Relaxed surfaces of La2CoHfO6 (P21/c)

Miller indices refer to the conventional cell with roughly a = 8.1 Å, b = 5.7 Å, c = 5.8 Å, beta = 90.3°. A slab's termination, or an adsorbate's site, needn't be the most stable one. Unless it was free, the lattice is the bulk crystal's, which may come from another functional.

A (11-1) slab with O added as an adsorbate (Co12Hf12La24O73, net moment 4 μB), relaxed in r2SCAN+U with the first 34 atoms held:
121
Lattice="8.0366 0 0 0.4441 18.3822 0 0 0 26.4134" pbc="T T F"
O 6.053 0.544 6.738
O 2.258 9.735 6.738
O 1.838 6.46 7.161
O 6.076 15.651 7.16
La 7.781 1.839 7.549
La 3.985 11.029 7.549
O 1.906 0.808 7.617
O 6.146 10 7.622
La 4.124 1.718 7.654
La 0.328 10.909 7.654
O 6.712 6.163 7.794
O 4.396 7.74 7.762
O 2.916 15.354 7.793
O 0.599 16.932 7.762
O 5.836 3.261 7.959
Hf 2.4 8.11 7.986
O 2.04 12.452 7.959
Hf 6.64 17.301 7.986
Hf 6.334 8.033 8.21
Hf 2.538 17.225 8.209
O 2.693 3.72 8.27
O 6.933 12.912 8.27
La 4.478 5.262 8.582
La 0.683 14.453 8.584
O 0.325 8.587 8.656
O 4.564 17.779 8.656
La 0.692 5.37 8.761
La 4.933 14.56 8.761
O 6.794 0.68 9.296
O 2.997 9.871 9.296
O 0.197 3.18 9.734
O 2.652 6.854 9.731
O 4.437 12.372 9.734
O 6.892 16.045 9.731
Co 2.236 2.745 9.941
Co 6.476 11.941 9.941
Co 6.194 2.718 9.957
Co 2.398 11.939 9.971
O 4.186 2.133 10.136
O 0.389 11.321 10.132
O 6.039 7.845 10.189
O 2.233 17.033 10.191
O 5.66 4.748 10.613
O 1.816 13.955 10.616
La 3.86 0.01 11.083
La 8.137 9.223 11.107
La 7.937 0.032 11.205
O 2.487 4.39 11.247
O 0.23 6.135 11.196
La 4.141 9.285 11.19
O 6.729 13.593 11.238
O 4.451 15.33 11.151
O 1.777 1.465 11.504
O 6.027 10.646 11.504
Hf 2.274 6.394 11.702
Hf 6.262 6.383 11.704
Hf 2.457 15.554 11.732
Hf 6.506 15.587 11.705
O 6.502 2.167 11.959
O 2.723 11.352 11.959
La 0.353 3.594 12.246
O 4.277 6.705 12.211
O 2.054 8.386 12.219
O 6.222 17.58 12.19
La 4.631 12.794 12.295
O 0.463 15.94 12.27
La 4.362 3.51 12.42
La 0.522 12.671 12.455
O 6.751 7.972 12.915
O 3.024 17.168 12.899
O 6.452 4.997 13.33
O 0.362 10.496 13.323
O 2.687 14.132 13.285
Co 6.062 0.85 13.482
Co 2.082 0.915 13.486
O 4.125 1.39 13.45
Co 2.263 10.091 13.54
Co 6.387 10.134 13.504
O 5.952 15.022 13.594
O 0.037 0.509 13.713
O 1.899 5.871 13.65
O 4.267 9.826 13.791
O 6.159 12.181 13.947
O 1.662 2.976 14.054
La 4.079 7.513 14.543
O 0.399 13.915 14.734
La 8.349 16.661 14.737
O 4.188 4.38 14.824
La 8.205 7.369 14.78
La 4.502 16.625 14.777
O 1.988 8.894 15.149
O 6.258 18.21 15.156
Hf 6.185 4.722 15.328
Hf 2.401 13.823 15.278
Hf 6.453 13.773 15.319
O 2.277 0.249 15.385
Hf 2.17 4.566 15.382
O 6.573 9.389 15.37
O 4.383 13.661 15.503
O 0.136 4.905 15.564
La 0.345 1.722 15.917
O 2.27 11.919 15.945
O 2.355 15.742 15.914
La 4.117 1.634 16.008
O 6.244 2.834 15.988
O 5.968 6.65 15.968
La 4.628 11.026 15.974
O 2.6 6.394 16.222
O 6.582 15.65 16.152
La 8.238 10.62 16.498
O 6.614 12.262 16.627
O 2.256 2.994 16.664
O 4.09 8.742 16.721
Co 2.313 8.124 16.811
O 0.481 17.913 16.929
Co 6.004 8.362 17.039
Co 2.514 17.448 17.009
O 0.558 8.237 17.095
Co 6.487 17.396 17.058
O 4.515 17.799 17.163
O 6.441 9.705 18.004

A (11-1) slab with O added as an adsorbate (Co12Hf12La24O73, net moment 2 μB), relaxed in r2SCAN+U with the first 34 atoms held:
121
Lattice="8.0366 0 0 0.4441 18.3822 0 0 0 26.4134" pbc="T T F"
O 6.053 0.544 6.738
O 2.258 9.735 6.738
O 1.838 6.46 7.161
O 6.076 15.651 7.16
La 7.781 1.839 7.549
La 3.985 11.029 7.549
O 1.906 0.808 7.617
O 6.146 10 7.622
La 4.124 1.718 7.654
La 0.328 10.909 7.654
O 6.712 6.163 7.794
O 4.396 7.74 7.762
O 2.916 15.354 7.793
O 0.599 16.932 7.762
O 5.836 3.261 7.959
Hf 2.4 8.11 7.986
O 2.04 12.452 7.959
Hf 6.64 17.301 7.986
Hf 6.334 8.033 8.21
Hf 2.538 17.225 8.209
O 2.693 3.72 8.27
O 6.933 12.912 8.27
La 4.478 5.262 8.582
La 0.683 14.453 8.584
O 0.325 8.587 8.656
O 4.564 17.779 8.656
La 0.692 5.37 8.761
La 4.933 14.56 8.761
O 6.794 0.68 9.296
O 2.997 9.871 9.296
O 0.197 3.18 9.734
O 2.652 6.854 9.731
O 4.437 12.372 9.734
O 6.892 16.045 9.731
Co 2.237 2.747 9.943
Co 6.475 11.939 9.939
Co 6.191 2.719 9.956
Co 2.399 11.933 9.969
O 4.183 2.133 10.133
O 0.391 11.328 10.13
O 6.041 7.841 10.19
O 2.235 17.035 10.191
O 5.657 4.751 10.614
O 1.827 13.956 10.615
La 3.862 0.012 11.087
La 8.136 9.228 11.109
La 7.935 0.028 11.203
O 0.231 6.12 11.204
La 4.139 9.28 11.199
O 6.73 13.593 11.236
O 4.453 15.332 11.151
O 2.485 4.39 11.258
O 1.774 1.464 11.506
O 6.018 10.654 11.505
Hf 2.269 6.393 11.7
Hf 6.26 6.387 11.713
Hf 2.46 15.559 11.731
Hf 6.505 15.584 11.706
O 6.494 2.159 11.955
O 2.725 11.352 11.962
La 0.341 3.587 12.239
O 4.276 6.711 12.219
O 2.053 8.388 12.206
O 6.225 17.58 12.188
La 4.624 12.793 12.278
O 0.465 15.937 12.266
La 4.361 3.512 12.424
La 0.533 12.678 12.442
O 6.777 7.971 12.913
O 3.028 17.169 12.901
O 6.445 4.987 13.329
O 0.34 10.519 13.288
O 2.692 14.141 13.286
Co 6.054 0.842 13.483
Co 2.076 0.913 13.487
O 4.119 1.394 13.453
Co 6.384 10.121 13.507
Co 2.242 10.091 13.555
O 5.967 15.022 13.602
O 0.03 0.502 13.711
O 1.926 5.906 13.672
O 4.279 9.804 13.79
O 6.088 12.165 13.983
O 1.64 2.976 14.056
La 3.996 7.489 14.55
O 0.389 13.899 14.733
La 8.329 16.65 14.73
O 4.178 4.382 14.825
La 0.18 7.377 14.795
La 4.493 16.599 14.792
O 1.97 8.881 15.111
O 6.248 18.202 15.157
Hf 6.174 4.729 15.327
Hf 2.395 13.83 15.271
Hf 6.448 13.761 15.336
O 2.273 0.249 15.385
Hf 2.158 4.551 15.396
O 6.609 9.393 15.397
O 4.377 13.721 15.54
O 0.128 4.929 15.568
La 0.332 1.708 15.916
La 4.621 11.031 15.917
O 2.284 11.909 15.894
O 2.326 15.747 15.909
La 4.115 1.621 16.008
O 6.24 2.837 15.977
O 5.94 6.658 15.968
O 6.589 15.642 16.163
O 2.606 6.353 16.269
La 8.263 10.608 16.516
O 6.615 12.242 16.634
O 2.247 2.981 16.667
O 4.103 8.786 16.795
Co 2.379 8.084 16.932
O 0.471 17.914 16.932
Co 5.99 8.349 17.037
Co 2.501 17.448 17.008
Co 6.481 17.388 17.064
O 0.635 8.255 17.166
O 4.506 17.785 17.163
O 6.583 9.581 18.071

A (11-1) slab with O added as an adsorbate (Co12Hf12La24O73), relaxed in r2SCAN+U with the first 34 atoms held:
121
Lattice="8.0366 0 0 0.4441 18.3822 0 0 0 26.4134" pbc="T T F"
O 6.053 0.544 6.738
O 2.258 9.735 6.738
O 1.838 6.46 7.161
O 6.076 15.651 7.16
La 7.781 1.839 7.549
La 3.985 11.029 7.549
O 1.906 0.808 7.617
O 6.146 10 7.622
La 4.124 1.718 7.654
La 0.328 10.909 7.654
O 6.712 6.163 7.794
O 4.396 7.74 7.762
O 2.916 15.354 7.793
O 0.599 16.932 7.762
O 5.836 3.261 7.959
Hf 2.4 8.11 7.986
O 2.04 12.452 7.959
Hf 6.64 17.301 7.986
Hf 6.334 8.033 8.21
Hf 2.538 17.225 8.209
O 2.693 3.72 8.27
O 6.933 12.912 8.27
La 4.478 5.262 8.582
La 0.683 14.453 8.584
O 0.325 8.587 8.656
O 4.564 17.779 8.656
La 0.692 5.37 8.761
La 4.933 14.56 8.761
O 6.794 0.68 9.296
O 2.997 9.871 9.296
O 0.197 3.18 9.734
O 2.652 6.854 9.731
O 4.437 12.372 9.734
O 6.892 16.045 9.731
Co 2.237 2.746 9.942
Co 6.475 11.943 9.943
Co 6.193 2.717 9.956
Co 2.403 11.941 9.973
O 4.185 2.134 10.134
O 0.388 11.325 10.134
O 6.039 7.844 10.191
O 2.237 17.035 10.191
O 5.66 4.749 10.616
O 1.823 13.956 10.616
La 3.859 0.011 11.083
La 8.135 9.229 11.107
La 7.94 0.029 11.201
O 0.23 6.124 11.202
La 4.139 9.288 11.193
O 6.732 13.59 11.242
O 4.454 15.326 11.156
O 2.486 4.389 11.255
O 1.777 1.465 11.504
O 6.013 10.651 11.51
Hf 2.27 6.394 11.697
Hf 6.259 6.385 11.709
Hf 2.462 15.551 11.735
Hf 6.509 15.587 11.705
O 6.497 2.164 11.957
O 2.733 11.351 11.962
La 0.343 3.593 12.24
O 4.276 6.707 12.218
O 2.057 8.385 12.201
O 6.222 17.58 12.185
La 4.636 12.79 12.298
O 0.467 15.943 12.268
La 4.363 3.513 12.423
La 0.53 12.669 12.452
O 6.771 7.971 12.914
O 3.029 17.167 12.902
O 6.449 5.002 13.338
O 0.347 10.502 13.285
O 2.693 14.136 13.289
Co 6.059 0.846 13.476
Co 2.078 0.916 13.485
O 4.123 1.394 13.454
Co 2.25 10.07 13.542
Co 6.385 10.129 13.517
O 5.973 15.037 13.602
O 0.033 0.501 13.707
O 1.911 5.904 13.665
O 4.277 9.813 13.825
O 6.145 12.177 13.972
O 1.634 2.976 14.055
La 4.009 7.498 14.54
O 0.407 13.907 14.739
La 8.348 16.661 14.731
O 4.182 4.374 14.823
La 8.2 7.395 14.776
La 4.504 16.625 14.78
O 1.948 8.881 15.116
O 6.259 18.214 15.156
Hf 6.176 4.743 15.337
Hf 2.408 13.83 15.283
Hf 6.462 13.777 15.331
O 2.276 0.253 15.384
Hf 2.157 4.567 15.39
O 6.625 9.384 15.396
O 4.392 13.693 15.515
O 0.129 4.948 15.576
La 0.336 1.719 15.913
O 2.351 15.745 15.914
La 4.117 1.642 16.003
O 6.245 2.853 15.995
O 5.944 6.673 15.985
La 4.639 11.038 15.984
O 2.293 11.93 15.97
O 2.619 6.358 16.248
O 6.597 15.651 16.163
La 8.269 10.641 16.529
O 6.628 12.273 16.643
O 2.245 2.989 16.664
O 4.046 8.761 16.791
O 0.478 17.918 16.928
Co 2.325 8.083 16.959
Co 5.959 8.382 17.048
Co 2.512 17.454 17.007
Co 6.489 17.397 17.059
O 4.518 17.8 17.158
O 0.64 8.362 17.301
O 6.385 9.727 18.005

A (11-1) slab with O added as an adsorbate (Co12Hf12La24O73, net moment 2 μB), relaxed in r2SCAN+U with the first 34 atoms held:
121
Lattice="8.0366 0 0 0.4441 18.3822 0 0 0 26.4134" pbc="T T F"
O 6.053 0.544 6.738
O 2.258 9.735 6.738
O 1.838 6.46 7.161
O 6.076 15.651 7.16
La 7.781 1.839 7.549
La 3.985 11.029 7.549
O 1.906 0.808 7.617
O 6.146 10 7.622
La 4.124 1.718 7.654
La 0.328 10.909 7.654
O 6.712 6.163 7.794
O 4.396 7.74 7.762
O 2.916 15.354 7.793
O 0.599 16.932 7.762
O 5.836 3.261 7.959
Hf 2.4 8.11 7.986
O 2.04 12.452 7.959
Hf 6.64 17.301 7.986
Hf 6.334 8.033 8.21
Hf 2.538 17.225 8.209
O 2.693 3.72 8.27
O 6.933 12.912 8.27
La 4.478 5.262 8.582
La 0.683 14.453 8.584
O 0.325 8.587 8.656
O 4.564 17.779 8.656
La 0.692 5.37 8.761
La 4.933 14.56 8.761
O 6.794 0.68 9.296
O 2.997 9.871 9.296
O 0.197 3.18 9.734
O 2.652 6.854 9.731
O 4.437 12.372 9.734
O 6.892 16.045 9.731
Co 2.231 2.739 9.937
Co 6.473 11.948 9.949
Co 6.189 2.716 9.954
Co 2.41 11.934 9.975
O 4.181 2.132 10.135
O 0.392 11.334 10.133
O 6.025 7.85 10.182
O 2.238 17.035 10.192
O 5.649 4.748 10.602
O 1.835 13.952 10.618
La 3.863 0.008 11.086
La 8.133 9.241 11.108
O 4.459 15.337 11.146
La 7.937 0.026 11.201
O 2.478 4.384 11.244
O 0.222 6.124 11.21
La 4.129 9.298 11.233
O 6.738 13.584 11.257
O 1.773 1.464 11.504
O 6.002 10.664 11.535
Hf 2.27 6.382 11.68
Hf 6.238 6.387 11.683
Hf 2.472 15.558 11.734
Hf 6.512 15.584 11.709
O 6.486 2.17 11.955
O 2.749 11.332 11.989
La 0.338 3.584 12.246
O 4.264 6.709 12.201
O 6.228 17.579 12.191
O 2.025 8.354 12.278
La 4.647 12.788 12.319
O 0.473 15.941 12.263
La 4.347 3.512 12.423
La 0.566 12.679 12.448
O 6.757 7.997 12.857
O 3.034 17.167 12.905
O 0.34 10.518 13.25
O 6.43 5.001 13.31
O 2.712 14.14 13.29
Co 2.072 0.917 13.487
Co 6.045 0.852 13.478
O 4.112 1.405 13.451
Co 2.231 10.066 13.619
Co 6.386 10.124 13.558
O 5.955 15.015 13.59
O 0.024 0.514 13.7
O 1.928 5.864 13.652
O 4.281 9.757 13.87
O 1.633 2.972 14.064
O 6.057 12.126 14.074
La 3.903 7.462 14.548
La 8.212 7.347 14.623
O 0.407 13.918 14.718
La 8.351 16.677 14.725
O 4.142 4.433 14.833
La 4.504 16.6 14.802
O 1.836 8.874 15.217
O 6.246 18.23 15.16
Hf 6.146 4.748 15.305
Hf 2.413 13.856 15.284
O 2.254 0.256 15.383
Hf 2.125 4.555 15.416
O 6.9 9.24 15.407
Hf 6.472 13.797 15.355
O 8.135 4.906 15.539
O 4.393 13.798 15.57
La 0.306 1.726 15.909
O 5.921 6.682 15.886
O 2.321 15.775 15.912
La 4.096 1.625 16.012
O 6.203 2.851 15.957
O 2.327 11.961 15.954
La 4.654 11.092 16.073
O 6.613 15.684 16.148
O 2.422 6.396 16.294
O 2.224 2.989 16.681
O 4.084 8.692 16.678
La 0.283 10.687 16.654
O 6.672 12.376 16.711
Co 5.922 8.421 16.793
O 0.467 17.944 16.939
Co 2.495 17.471 17.015
Co 2.32 8.111 17.064
Co 6.489 17.419 17.064
O 4.504 17.803 17.161
O 6.124 9.881 17.697
O 1.16 8.992 17.97

A (11-1) slab with O added as an adsorbate (Co12Hf12La24O73, net moment 4 μB), relaxed in r2SCAN+U with the first 34 atoms held:
121
Lattice="8.0366 0 0 0.4441 18.3822 0 0 0 26.4134" pbc="T T F"
O 6.053 0.544 6.738
O 2.258 9.735 6.738
O 1.838 6.46 7.161
O 6.076 15.651 7.16
La 7.781 1.839 7.549
La 3.985 11.029 7.549
O 1.906 0.808 7.617
O 6.146 10 7.622
La 4.124 1.718 7.654
La 0.328 10.909 7.654
O 6.712 6.163 7.794
O 4.396 7.74 7.762
O 2.916 15.354 7.793
O 0.599 16.932 7.762
O 5.836 3.261 7.959
Hf 2.4 8.11 7.986
O 2.04 12.452 7.959
Hf 6.64 17.301 7.986
Hf 6.334 8.033 8.21
Hf 2.538 17.225 8.209
O 2.693 3.72 8.27
O 6.933 12.912 8.27
La 4.478 5.262 8.582
La 0.683 14.453 8.584
O 0.325 8.587 8.656
O 4.564 17.779 8.656
La 0.692 5.37 8.761
La 4.933 14.56 8.761
O 6.794 0.68 9.296
O 2.997 9.871 9.296
O 0.197 3.18 9.734
O 2.652 6.854 9.731
O 4.437 12.372 9.734
O 6.892 16.045 9.731
Co 2.234 2.742 9.939
Co 6.477 11.946 9.949
Co 6.192 2.716 9.956
Co 2.406 11.932 9.971
O 4.182 2.135 10.137
O 0.392 11.333 10.131
O 6.031 7.849 10.182
O 2.244 17.036 10.192
O 5.648 4.752 10.596
O 1.843 13.952 10.616
La 3.876 0.011 11.091
La 8.131 9.241 11.105
La 7.939 0.032 11.203
O 0.232 6.123 11.214
La 4.122 9.291 11.228
O 4.469 15.322 11.163
O 2.484 4.386 11.253
O 6.743 13.58 11.258
O 1.782 1.467 11.511
O 6.002 10.662 11.532
Hf 2.278 6.383 11.689
Hf 6.249 6.382 11.675
Hf 2.472 15.569 11.73
Hf 6.518 15.582 11.714
O 6.494 2.161 11.95
O 2.743 11.325 11.98
O 4.275 6.713 12.201
O 6.245 17.582 12.179
La 0.357 3.566 12.255
O 2.012 8.356 12.28
La 4.629 12.789 12.287
O 0.482 15.942 12.26
La 4.353 3.504 12.427
La 0.568 12.675 12.447
O 6.758 7.991 12.867
O 3.052 17.165 12.904
O 6.459 4.975 13.283
O 0.339 10.517 13.252
O 2.701 14.14 13.28
Co 6.06 0.842 13.493
Co 2.09 0.907 13.493
O 4.129 1.403 13.454
Co 2.23 10.066 13.631
Co 6.391 10.128 13.561
O 6.033 15.033 13.62
O 0.036 0.525 13.712
O 1.953 5.891 13.673
O 4.273 9.734 13.847
O 1.685 2.99 14.069
O 5.978 12.124 14.072
La 0.206 7.372 14.61
La 3.989 7.446 14.559
La 8.305 16.649 14.722
O 4.175 4.477 14.83
O 0.395 13.845 14.752
La 4.497 16.551 14.829
O 6.246 18.173 15.153
Hf 6.194 4.726 15.27
O 1.842 8.897 15.268
Hf 2.414 13.856 15.261
O 2.275 0.262 15.393
Hf 2.166 4.571 15.432
O 6.841 9.299 15.423
Hf 6.454 13.753 15.388
O 0.14 4.911 15.543
O 4.392 13.921 15.566
O 5.988 6.661 15.816
O 2.402 11.932 15.83
La 0.345 1.722 15.914
O 6.234 2.814 15.893
O 2.277 15.776 15.898
La 4.121 1.593 16.019
La 4.638 11.004 16.001
O 6.646 15.634 16.202
O 2.486 6.433 16.335
O 2.272 2.999 16.685
O 4.277 8.714 16.657
La 0.367 10.643 16.686
O 6.589 12.256 16.698
Co 6.099 8.333 16.853
O 0.466 17.946 16.94
Co 2.481 17.454 17.009
Co 2.472 8.155 17.081
Co 6.496 17.384 17.078
O 4.508 17.77 17.161
O 6.779 9.404 17.966
O 1.735 9.349 18.056

A (11-1) slab with O added as an adsorbate (Co12Hf12La24O73), relaxed in r2SCAN+U with the first 34 atoms held:
121
Lattice="8.0366 0 0 0.4441 18.3822 0 0 0 26.4134" pbc="T T F"
O 6.053 0.544 6.738
O 2.258 9.735 6.738
O 1.838 6.46 7.161
O 6.076 15.651 7.16
La 7.781 1.839 7.549
La 3.985 11.029 7.549
O 1.906 0.808 7.617
O 6.146 10 7.622
La 4.124 1.718 7.654
La 0.328 10.909 7.654
O 6.712 6.163 7.794
O 4.396 7.74 7.762
O 2.916 15.354 7.793
O 0.599 16.932 7.762
O 5.836 3.261 7.959
Hf 2.4 8.11 7.986
O 2.04 12.452 7.959
Hf 6.64 17.301 7.986
Hf 6.334 8.033 8.21
Hf 2.538 17.225 8.209
O 2.693 3.72 8.27
O 6.933 12.912 8.27
La 4.478 5.262 8.582
La 0.683 14.453 8.584
O 0.325 8.587 8.656
O 4.564 17.779 8.656
La 0.692 5.37 8.761
La 4.933 14.56 8.761
O 6.794 0.68 9.296
O 2.997 9.871 9.296
O 0.197 3.18 9.734
O 2.652 6.854 9.731
O 4.437 12.372 9.734
O 6.892 16.045 9.731
Co 2.229 2.745 9.936
Co 6.477 11.944 9.944
Co 6.193 2.724 9.954
Co 2.398 11.933 9.965
O 4.178 2.141 10.135
O 0.388 11.332 10.14
O 6.038 7.84 10.189
O 2.231 17.054 10.186
O 5.642 4.754 10.59
O 1.835 13.965 10.618
La 3.883 0.02 11.091
La 8.125 9.233 11.121
O 4.463 15.336 11.147
La 7.926 0.04 11.213
O 0.232 6.108 11.213
La 4.127 9.269 11.208
O 2.477 4.39 11.259
O 6.742 13.582 11.258
O 1.777 1.476 11.514
O 6.006 10.658 11.511
Hf 2.268 6.393 11.696
Hf 6.256 6.378 11.694
Hf 2.463 15.596 11.702
Hf 6.508 15.578 11.72
O 6.496 2.142 11.939
O 2.715 11.359 11.95
O 4.274 6.701 12.216
O 2.025 8.38 12.216
O 6.235 17.573 12.201
La 0.361 3.557 12.257
La 4.62 12.793 12.268
O 0.471 15.93 12.274
La 4.343 3.5 12.41
La 0.558 12.674 12.456
O 6.789 7.957 12.897
O 3.043 17.192 12.879
O 6.445 4.91 13.254
O 0.308 10.532 13.34
O 2.728 14.205 13.267
O 4.126 1.399 13.448
Co 2.084 0.916 13.49
Co 6.06 0.854 13.506
Co 6.337 10.129 13.506
Co 2.267 10.133 13.574
O 5.98 15.011 13.626
O 0.029 0.526 13.721
O 1.955 5.92 13.697
O 4.27 9.718 13.767
O 5.97 12.163 14.048
O 1.679 3.002 14.091
La 3.966 7.449 14.564
La 0.216 7.348 14.737
La 8.279 16.641 14.737
O 4.158 4.431 14.848
O 0.369 13.828 14.814
La 4.486 16.593 14.795
Hf 6.187 4.663 15.227
O 1.946 8.888 15.151
Hf 2.418 13.859 15.182
O 6.23 18.176 15.157
O 2.376 11.834 15.261
O 2.276 0.273 15.388
O 6.559 9.516 15.402
Hf 6.404 13.727 15.418
Hf 2.161 4.592 15.462
O 0.129 4.886 15.545
O 5.946 6.581 15.741
O 4.348 13.802 15.693
O 2.288 15.794 15.837
La 0.356 1.719 15.923
O 6.236 2.766 15.876
La 4.57 10.96 15.937
La 4.105 1.612 16.02
La 0.419 10.697 16.229
O 6.594 15.63 16.198
O 2.45 6.51 16.349
O 2.265 3.02 16.712
O 6.593 12.183 16.688
Co 6.195 8.178 16.835
O 4.418 8.649 16.815
O 0.459 17.927 16.933
Co 2.476 17.441 16.995
O 7.932 8.195 17.125
Co 2.396 8.306 17.058
Co 6.467 17.38 17.076
O 4.49 17.78 17.165
O 2.107 9.901 17.693

A (11-1) slab with O added as an adsorbate (Co12Hf12La24O73), relaxed in r2SCAN+U with the first 34 atoms held:
121
Lattice="8.0366 0 0 0.4441 18.3822 0 0 0 26.4134" pbc="T T F"
O 6.053 0.544 6.738
O 2.258 9.735 6.738
O 1.838 6.46 7.161
O 6.076 15.651 7.16
La 7.781 1.839 7.549
La 3.985 11.029 7.549
O 1.906 0.808 7.617
O 6.146 10 7.622
La 4.124 1.718 7.654
La 0.328 10.909 7.654
O 6.712 6.163 7.794
O 4.396 7.74 7.762
O 2.916 15.354 7.793
O 0.599 16.932 7.762
O 5.836 3.261 7.959
Hf 2.4 8.11 7.986
O 2.04 12.452 7.959
Hf 6.64 17.301 7.986
Hf 6.334 8.033 8.21
Hf 2.538 17.225 8.209
O 2.693 3.72 8.27
O 6.933 12.912 8.27
La 4.478 5.262 8.582
La 0.683 14.453 8.584
O 0.325 8.587 8.656
O 4.564 17.779 8.656
La 0.692 5.37 8.761
La 4.933 14.56 8.761
O 6.794 0.68 9.296
O 2.997 9.871 9.296
O 0.197 3.18 9.734
O 2.652 6.854 9.731
O 4.437 12.372 9.734
O 6.892 16.045 9.731
Co 2.243 2.742 9.936
Co 6.474 11.944 9.946
Co 6.205 2.724 9.959
Co 2.4 11.944 9.966
O 4.202 2.133 10.135
O 0.399 11.323 10.135
O 6.026 7.854 10.185
O 2.229 17.031 10.186
O 5.655 4.776 10.625
O 1.831 13.938 10.603
La 3.864 0.008 11.072
La 8.149 9.206 11.079
O 4.451 15.347 11.136
La 7.949 0.038 11.203
O 2.514 4.398 11.207
O 0.223 6.177 11.169
La 4.151 9.267 11.18
O 6.715 13.596 11.217
O 1.792 1.457 11.485
O 6.041 10.628 11.515
Hf 2.294 6.396 11.705
Hf 6.259 6.402 11.728
Hf 2.471 15.542 11.727
Hf 6.51 15.591 11.696
O 6.519 2.184 11.966
O 2.706 11.294 12.03
La 0.381 3.636 12.248
O 2.044 8.391 12.196
O 6.216 17.573 12.213
O 4.275 6.751 12.267
O 0.466 15.912 12.265
La 4.379 3.506 12.411
La 4.671 12.789 12.381
La 0.521 12.719 12.452
O 6.774 8.033 12.893
O 3.01 17.166 12.891
O 6.467 5.028 13.338
O 2.692 14.121 13.264
O 4.142 1.37 13.443
O 0.484 10.527 13.386
Co 2.092 0.911 13.473
Co 6.088 0.865 13.472
O 1.758 5.724 13.549
Co 2.294 10.111 13.526
Co 6.428 10.176 13.491
O 5.92 14.996 13.56
O 0.057 0.485 13.695
O 4.164 9.954 13.807
O 6.408 12.218 13.823
O 1.665 2.924 14.037
La 4.161 7.668 14.68
O 0.458 13.941 14.745
La 4.563 16.7 14.717
La 8.436 16.677 14.744
O 4.203 4.325 14.815
La 0.255 7.36 14.751
O 1.975 9.045 14.995
O 6.313 18.25 15.16
Hf 2.177 4.552 15.33
Hf 6.199 4.74 15.339
O 6.442 9.422 15.308
O 4.433 13.475 15.334
Hf 2.455 13.819 15.294
Hf 6.492 13.776 15.276
O 2.294 0.239 15.374
O 0.141 4.852 15.576
La 0.352 1.733 15.909
O 2.478 15.723 15.917
La 4.134 1.672 15.994
O 6.252 2.848 16.02
O 2.528 6.429 16.029
O 6.023 6.664 15.995
O 6.579 15.657 16.097
O 2.277 12.012 16.168
La 0.262 10.669 16.349
La 4.644 11.01 16.255
O 2.261 3 16.65
O 6.65 12.301 16.596
O 4.097 8.752 16.836
O 0.526 17.888 16.914
Co 2.285 8.077 17.004
O 0.372 8.334 16.979
Co 6.519 17.398 17.038
Co 2.582 17.455 17.004
Co 6.235 8.415 17.063
O 4.561 17.827 17.155
O 6.323 9.901 17.934

A (11-1) slab with O added as an adsorbate (Co12Hf12La24O73, net moment 2 μB), relaxed in r2SCAN+U with the first 34 atoms held:
121
Lattice="8.0366 0 0 0.4441 18.3822 0 0 0 26.4134" pbc="T T F"
O 6.053 0.544 6.738
O 2.258 9.735 6.738
O 1.838 6.46 7.161
O 6.076 15.651 7.16
La 7.781 1.839 7.549
La 3.985 11.029 7.549
O 1.906 0.808 7.617
O 6.146 10 7.622
La 4.124 1.718 7.654
La 0.328 10.909 7.654
O 6.712 6.163 7.794
O 4.396 7.74 7.762
O 2.916 15.354 7.793
O 0.599 16.932 7.762
O 5.836 3.261 7.959
Hf 2.4 8.11 7.986
O 2.04 12.452 7.959
Hf 6.64 17.301 7.986
Hf 6.334 8.033 8.21
Hf 2.538 17.225 8.209
O 2.693 3.72 8.27
O 6.933 12.912 8.27
La 4.478 5.262 8.582
La 0.683 14.453 8.584
O 0.325 8.587 8.656
O 4.564 17.779 8.656
La 0.692 5.37 8.761
La 4.933 14.56 8.761
O 6.794 0.68 9.296
O 2.997 9.871 9.296
O 0.197 3.18 9.734
O 2.652 6.854 9.731
O 4.437 12.372 9.734
O 6.892 16.045 9.731
Co 2.232 2.74 9.937
Co 6.19 2.718 9.955
Co 2.412 11.935 9.974
Co 6.475 11.949 9.952
O 4.182 2.135 10.136
O 0.395 11.334 10.134
O 6.027 7.855 10.183
O 2.24 17.036 10.192
O 5.649 4.755 10.601
O 1.838 13.952 10.618
La 3.868 0.01 11.088
La 8.131 9.245 11.112
O 4.463 15.336 11.149
La 7.939 0.03 11.2
O 2.478 4.387 11.244
O 0.224 6.128 11.214
La 4.128 9.302 11.231
O 6.74 13.584 11.26
O 1.776 1.467 11.505
O 6.006 10.671 11.54
Hf 2.273 6.385 11.681
Hf 6.24 6.39 11.684
Hf 2.474 15.561 11.735
Hf 6.514 15.586 11.709
O 6.488 2.173 11.953
O 2.756 11.329 11.989
O 4.267 6.714 12.199
O 6.237 17.585 12.184
La 0.343 3.581 12.251
O 2.024 8.357 12.282
La 4.647 12.788 12.317
O 0.477 15.944 12.262
La 4.347 3.513 12.423
La 0.571 12.68 12.446
O 6.754 8.001 12.867
O 3.039 17.169 12.905
O 6.435 4.998 13.305
O 0.348 10.526 13.253
O 2.711 14.142 13.289
O 4.117 1.409 13.449
Co 2.08 0.916 13.487
Co 6.048 0.853 13.48
Co 2.239 10.066 13.624
Co 6.395 10.124 13.582
O 5.977 15.024 13.595
O 0.027 0.527 13.703
O 1.939 5.868 13.656
O 4.289 9.745 13.877
O 1.658 2.978 14.061
O 6.024 12.119 14.093
La 0.194 7.349 14.621
La 3.922 7.461 14.55
O 0.405 13.896 14.721
La 8.341 16.68 14.719
O 4.151 4.453 14.837
La 4.499 16.584 14.815
O 1.845 8.887 15.229
O 6.245 18.218 15.155
Hf 6.158 4.745 15.298
Hf 2.412 13.863 15.286
O 2.258 0.259 15.385
Hf 2.138 4.556 15.419
O 6.934 9.242 15.414
Hf 6.471 13.799 15.362
O 8.146 4.893 15.532
O 4.395 13.856 15.569
La 0.315 1.732 15.908
O 6.208 2.844 15.939
O 5.948 6.684 15.875
O 2.301 15.782 15.912
La 4.103 1.614 16.013
O 2.351 11.974 15.964
La 4.665 11.086 16.095
O 6.628 15.683 16.158
O 2.416 6.409 16.303
O 2.236 2.992 16.683
O 4.115 8.685 16.674
La 0.305 10.699 16.667
O 6.663 12.381 16.72
Co 5.953 8.417 16.787
O 0.466 17.956 16.941
Co 2.488 17.473 17.016
Co 2.346 8.126 17.067
Co 6.494 17.419 17.067
O 4.506 17.797 17.161
O 6.163 9.869 17.702
O 1.273 9.084 18.003
